Relaxed surfaces of YNi4Si (Cmmm)

Miller indices refer to the conventional cell with roughly a = 5.0 Å, b = 8.1 Å, c = 3.9 Å. A slab's termination, or an adsorbate's site, needn't be the most stable one. Unless it was free, the lattice is the bulk crystal's, which may come from another functional.

A (110) slab with N added as an adsorbate (NNi16Si4Y4), relaxed in RPBE with the first 12 atoms held:
25
Lattice="3.9817 4.8578 0 -3.9817 4.8578 0 0 0 22.5193" pbc="T T F"
Ni 0 0.156 6.574
Ni 0 5.014 6.574
Si -1.991 6.192 7.122
Si 1.991 6.192 7.122
Ni -1.991 3.84 7.232
Ni 1.991 3.84 7.232
Ni 0 2.476 7.578
Ni 0 7.334 7.578
Y 0 0 9.264
Ni -1.991 2.429 9.264
Ni 1.991 2.429 9.264
Y 0 4.858 9.264
Ni 0 2.413 10.801
Ni 0 7.223 10.837
Si -2.018 3.5 11.461
Si 2.018 3.5 11.461
Ni -2.037 5.948 11.458
Ni 2.037 5.948 11.458
Ni 0 4.636 12.018
Ni 0 9.461 12.271
Y 0 2.272 13.642
Ni -1.868 4.511 13.574
Ni 1.868 4.511 13.574
Y 0 6.916 13.66
N 0 4.623 14.088

A (110) slab with N added as an adsorbate (NNi16Si4Y4), relaxed in RPBE with the first 12 atoms held:
25
Lattice="3.9817 4.8578 0 -3.9817 4.8578 0 0 0 22.5193" pbc="T T F"
Ni 0 0.156 6.574
Ni 0 5.014 6.574
Si -1.991 6.192 7.122
Si 1.991 6.192 7.122
Ni -1.991 3.84 7.232
Ni 1.991 3.84 7.232
Ni 0 2.476 7.578
Ni 0 7.334 7.578
Y 0 0 9.264
Ni -1.991 2.429 9.264
Ni 1.991 2.429 9.264
Y 0 4.858 9.264
Ni 0.005 2.387 10.85
Ni -0.005 7.245 10.85
Si -1.991 3.473 11.447
Si 1.991 3.521 11.397
Ni -1.991 5.925 11.43
Ni 1.991 5.94 11.483
Ni -0.007 4.66 12.111
Ni 0.007 9.517 12.111
Ni -1.991 4.41 13.495
Ni 1.991 4.404 13.535
Y 0.077 2.164 13.746
Y -0.077 7.022 13.746
N 1.991 2.884 14.519
